Relaxed crystal structures

Rh2NbIn (Fm-3m), relaxed in r2SCAN:
{"group": "Fm-3m", "cell": {"a": 6.384}, "sites": [["Nb", "4a", 0, 0, 0], ["In", "4b", 0.5, 0.5, 0.5], ["Rh", "8c", 0.25, 0.25, 0.25]]}

Rh2ZrIn (Fm-3m), relaxed in r2SCAN:
{"group": "Fm-3m", "cell": {"a": 6.471}, "sites": [["Zr", "4a", 0, 0, 0], ["In", "4b", 0.5, 0.5, 0.5], ["Rh", "8c", 0.25, 0.25, 0.25]]}

Rh2ZrIn (Fm-3m), no spin, relaxed in r2SCAN:
{"group": "Fm-3m", "cell": {"a": 6.469}, "sites": [["Zr", "4a", 0, 0, 0], ["In", "4b", 0.5, 0.5, 0.5], ["Rh", "8c", 0.25, 0.25, 0.25]]}

Y3ZrRh4 (P4/mmm), relaxed in r2SCAN:
{"group": "P4/mmm", "cell": {"a": 6.81, "c": 3.352}, "sites": [["Zr", "1a", 0, 0, 0], ["Y", "1c", 0.5, 0.5, 0], ["Y", "2f", 0, 0.5, 0], ["Rh", "4k", 0.2349, 0.2349, 0.5]]}
